Relaxed surfaces of MnFeF5 (C2/c)

Miller indices refer to the conventional cell with roughly a = 7.3 Å, b = 7.5 Å, c = 7.4 Å, beta = 120.3°. A slab's termination, or an adsorbate's site, needn't be the most stable one. Unless it was free, the lattice is the bulk crystal's, which may come from another functional.

A (001) slab (40 F, 8 Fe and 8 Mn atoms), relaxed in r2SCAN+U with the first 22 atoms held:
56
Lattice="7.4674 0 0 0 7.6765 0 0 0 27.1497" pbc="T T F"
F 5.307 1.875 11.729
F 1.573 5.713 11.729
Mn 1.862 0 11.966
Fe 5.595 0 11.966
Fe 1.862 3.838 11.966
Mn 5.595 3.838 11.966
F 2.15 1.964 12.204
F 5.884 5.802 12.204
F 0.189 3.677 12.974
F 3.922 7.515 12.974
F 6.526 0.437 13.575
F 2.793 4.276 13.575
F 5.397 3.677 14.176
F 1.663 7.515 14.176
F 3.435 1.964 14.946
F 7.169 5.802 14.946
Mn 3.723 0 15.184
Fe 7.457 0 15.184
Fe 3.723 3.838 15.184
Mn 7.457 3.838 15.184
F 0.278 1.875 15.421
F 4.012 5.713 15.421
F 5.923 3.998 7.508
F 5.667 0.006 8.054
F 1.884 3.894 8.092
F 3.591 5.993 8.107
F 0.063 1.972 8.339
F 3.806 1.885 8.391
Fe 0.011 3.869 8.646
Mn 3.99 3.969 8.632
Fe 3.908 0.048 8.707
F 0.174 5.778 8.767
Mn 0.103 0.076 8.906
F 2.154 0.142 9.621
F 5.826 3.963 9.905
F 0.765 3.477 10.433
F 4.557 7.256 10.412
F 3.498 3.988 10.894
F 7.308 0.181 11.001
F 2.011 4.019 16.149
F 5.82 0.15 16.255
F 4.762 3.418 16.738
F 1.087 7.315 16.717
F 3.493 0.125 17.245
F 7.165 3.98 17.529
Mn 1.749 3.914 18.244
F 1.678 1.94 18.383
Fe 5.411 3.886 18.443
Fe 1.84 0.031 18.503
Mn 5.329 0.13 18.517
F 5.512 5.723 18.759
F 1.789 5.81 18.811
F 5.728 2.155 19.042
F 7.435 0.056 19.057
F 3.652 3.844 19.095
F 3.396 0.16 19.642

A (001) slab (40 F, 8 Fe and 8 Mn atoms), relaxed in r2SCAN+U with the first 24 atoms held:
56
Lattice="7.4674 0 0 0 7.6765 0 0 0 26.549" pbc="T T F"
F 7.269 0.161 10.958
F 3.535 4 10.958
F 5.307 1.875 11.729
F 1.573 5.713 11.729
Mn 1.862 0 11.966
Fe 5.595 0 11.966
Fe 1.862 3.838 11.966
Mn 5.595 3.838 11.966
F 2.15 1.964 12.204
F 5.884 5.802 12.204
F 0.189 3.677 12.974
F 3.922 7.515 12.974
F 6.526 0.437 13.575
F 2.793 4.276 13.575
F 5.397 3.677 14.176
F 1.663 7.515 14.176
F 3.435 1.964 14.946
F 7.169 5.802 14.946
Mn 3.723 0 15.184
Fe 7.457 0 15.184
Fe 3.723 3.838 15.184
Mn 7.457 3.838 15.184
F 0.278 1.875 15.421
F 4.012 5.713 15.421
F 6.204 3.914 7.458
F 2.13 7.66 7.541
F 1.973 3.844 8.13
F 5.97 7.595 8.244
F 3.948 5.828 8.299
F 0.21 1.848 8.497
F 4.041 1.815 8.53
Mn 0.307 0.009 8.739
Fe 0.136 3.841 8.663
Mn 4.091 3.853 8.716
Fe 3.698 7.649 8.659
F 0.358 5.817 8.89
F 2.075 0.16 9.888
F 5.908 3.951 9.892
F 0.81 3.457 10.444
F 4.469 7.354 10.428
F 5.76 0.167 16.196
F 2.038 3.995 16.213
F 4.791 3.415 16.731
F 1.073 7.292 16.699
F 3.596 0.177 17.647
F 7.206 3.989 17.579
Mn 5.538 0.12 18.318
Mn 1.785 3.96 18.32
Fe 5.432 3.875 18.435
Fe 1.682 0.063 18.528
F 1.674 1.988 18.725
F 5.474 5.725 18.699
F 5.732 2.128 19.011
F 1.88 5.856 18.981
F 3.699 3.827 19.152
F 7.286 7.66 19.223

A (10-2) slab (60 F, 12 Fe and 12 Mn atoms), relaxed in r2SCAN+U with the first 28 atoms held:
84
Lattice="7.6765 0 0 0 12.9268 0 0 0 24.272" pbc="T T F"
F 1.964 0.106 10.857
F 5.713 6.569 10.857
F 4 1.927 11.248
F 7.239 3.206 11.207
F 4 4.484 11.165
Mn 0 6.437 11.207
Fe 3.838 6.437 11.207
F 3.677 8.39 11.248
F 0.437 9.669 11.207
F 3.677 10.948 11.165
Mn 0 12.901 11.207
Fe 3.838 12.901 11.207
F 1.964 6.306 11.556
F 5.713 12.769 11.556
F 1.875 3.331 12.716
F 5.802 9.794 12.716
F 0.161 1.246 13.024
F 7.515 7.71 13.024
Fe 0 3.199 13.065
Mn 3.838 3.199 13.065
F 7.515 5.152 13.107
F 4.276 6.431 13.065
Fe 0 9.663 13.065
Mn 3.838 9.663 13.065
F 0.161 11.615 13.107
F 3.401 12.894 13.065
F 5.802 3.067 13.415
F 1.875 9.531 13.415
F 5.767 0.147 6.959
F 1.91 6.611 6.959
F 5.673 6.395 7.18
F 2.004 12.858 7.18
F 0.18 2.428 7.504
Fe 3.754 6.454 7.523
F 7.497 8.892 7.504
Fe 3.923 12.917 7.523
F 3.653 4.592 7.573
F 4.024 11.056 7.573
Mn 0.035 0.352 7.7
Mn 7.642 6.815 7.7
F 3.726 1.834 7.769
F 3.951 8.298 7.769
F 5.75 3.424 9.01
F 1.926 9.887 9.01
F 0.086 5.165 9.107
F 7.591 11.629 9.107
Fe 7.603 3.206 9.25
Mn 3.774 3.268 9.313
Fe 0.073 9.669 9.25
Mn 3.903 9.732 9.313
F 3.359 6.373 9.362
F 4.318 12.836 9.362
F 7.346 1.224 9.582
F 1.787 3.131 9.617
F 0.33 7.688 9.582
F 5.89 9.595 9.617
F 5.625 0.041 14.655
F 3.508 1.949 14.69
F 2.052 6.505 14.655
F 4.169 8.412 14.69
F 0.48 3.263 14.91
F 7.197 9.727 14.91
Mn 0.065 6.368 14.959
Fe 3.912 6.431 15.022
Mn 7.612 12.831 14.959
Fe 3.765 12.894 15.022
F 3.753 4.471 15.165
F 3.924 10.935 15.165
F 5.765 6.213 15.262
F 1.912 12.676 15.262
F 7.564 1.339 16.503
F 0.113 7.802 16.503
Mn 3.873 2.821 16.572
Mn 3.804 9.285 16.572
Fe 0.084 3.182 16.749
F 0.186 5.044 16.699
Fe 7.593 9.646 16.749
F 7.491 11.508 16.699
F 4.019 0.745 16.769
F 3.658 7.208 16.768
F 5.842 3.242 17.092
F 1.835 9.705 17.092
F 1.929 3.026 17.313
F 5.748 9.489 17.313

A (10-1) slab (40 F, 8 Fe and 8 Mn atoms), relaxed in r2SCAN+U with the first 22 atoms held:
56
Lattice="7.4448 0 0 0 7.6765 0 0 0 27.1888" pbc="T T F"
F 5.66 5.713 11.612
F 1.938 5.802 11.612
Fe 1.878 0 11.981
Mn 5.6 0 11.981
Mn 1.878 3.838 11.981
Fe 5.6 3.838 11.981
F 1.817 1.875 12.349
F 5.54 1.964 12.349
F 7.313 4 12.92
F 3.59 7.515 12.92
F 4.678 4.276 13.594
F 0.955 7.239 13.594
F 2.043 4 14.269
F 5.765 7.515 14.269
F 0.093 1.875 14.839
F 3.816 1.964 14.839
Fe 0.033 0 15.208
Mn 3.755 0 15.208
Mn 0.033 3.838 15.208
Fe 3.755 3.838 15.208
F 3.695 5.713 15.577
F 7.417 5.802 15.577
F 1.532 3.921 7.522
F 3.73 1.77 8.072
F 5.561 3.844 8.107
F 1.782 7.563 8.076
F 7.332 1.849 8.32
F 3.748 5.856 8.43
Mn 3.451 3.791 8.617
Fe 3.551 0.021 8.694
Fe 7.431 3.738 8.662
F 7.364 5.647 8.899
Mn 7.362 7.633 8.927
F 5.332 0.075 9.533
F 1.669 3.529 9.89
F 2.907 0.421 10.419
F 6.661 3.423 10.444
F 3.919 3.728 10.997
F 0.134 0.146 11.053
F 5.499 3.691 16.136
F 1.714 0.11 16.192
F 6.417 0.414 16.745
F 2.726 3.418 16.771
F 3.964 0.308 17.298
F 0.3 3.761 17.656
Mn 5.713 3.878 18.262
F 5.712 5.864 18.289
Fe 5.645 0.098 18.527
Fe 2.081 3.813 18.496
Mn 2.18 0.043 18.572
F 1.883 5.653 18.764
F 5.745 1.987 18.87
F 1.901 2.063 19.116
F 3.849 3.947 19.115
F 0.07 7.667 19.082
F 4.099 7.591 19.666

A (110) slab (60 F, 12 Fe and 12 Mn atoms), relaxed in r2SCAN+U with the first 32 atoms held:
84
Lattice="7.4344 0 0 3.7399 10.0351 0 0 0 29.1127" pbc="T T F"
Mn 1.893 3.308 12.084
Mn 5.61 3.308 12.084
Mn 3.763 8.326 12.084
Mn 7.48 8.326 12.084
F 3.797 4.255 12.958
F 5.667 9.273 12.958
F 5.26 1.722 13.249
F 7.514 4.008 13.166
F 7.13 6.74 13.249
F 9.384 9.026 13.166
F 2.243 1.89 13.449
F 4.113 6.908 13.449
F 7.468 0.707 14.275
F 9.338 5.724 14.275
Fe 1.893 0.372 14.556
Fe 5.61 0.372 14.556
Fe 3.763 5.39 14.556
Fe 7.48 5.39 14.556
F 3.751 0.038 14.838
F 5.621 5.055 14.838
F 3.413 3.872 15.664
F 5.283 8.889 15.664
F 5.575 1.754 15.946
F 7.83 4.04 15.864
F 7.445 6.771 15.946
F 9.7 9.057 15.864
F 1.858 1.507 16.154
F 3.728 6.524 16.154
Mn 3.763 2.454 17.028
Mn 7.48 2.454 17.028
Mn 5.633 7.471 17.028
Mn 9.35 7.471 17.028
F 6.912 0.579 7.98
F 5.076 5.537 7.986
F 3.954 2.037 8.073
F 9.55 7.045 8.093
F 4.824 8.146 8.576
F 6.822 3.19 8.667
Mn 10.182 8.804 8.733
Mn 4.616 3.756 8.8
F 8.191 9.523 8.848
F 2.604 4.512 8.87
F 7.323 6.29 9.309
F 1.75 1.144 9.357
Fe 7.328 1.601 9.501
Fe 5.447 6.621 9.475
Fe 3.657 1.001 9.641
Fe 9.223 6.014 9.651
F 5.487 1.667 10.215
F 3.64 6.556 10.292
F 5.457 4.715 10.541
F 10.946 9.727 10.529
F 3.383 2.741 10.715
F 9.023 7.726 10.796
F 5.73 7.664 11.062
F 7.604 2.441 11.225
F 8.894 5.087 11.244
F 3.6 0.124 11.285
F 9.489 5.636 17.825
F 4.197 0.675 17.869
F 5.484 3.322 17.887
F 3.665 8.132 18.051
F 7.805 8.072 18.314
F 2.269 3.019 18.397
F 7.631 1.046 18.571
F 5.883 6.071 18.584
F 5.754 9.242 18.821
F 7.601 4.096 18.895
Fe 1.996 4.76 19.47
Fe 7.605 9.782 19.461
Fe 5.761 4.161 19.611
Fe 3.947 9.176 19.637
F 3.904 4.617 19.753
F 9.505 9.506 19.804
F 3.051 1.249 20.243
Mn 1.039 2.005 20.312
F 8.637 6.274 20.262
F 6.267 2.572 20.445
Mn 6.645 6.992 20.382
F 4.569 7.651 20.537
F 1.699 3.725 21.038
F 7.28 8.75 21.02
F 0.579 0.225 21.126
F 6.175 5.182 21.133
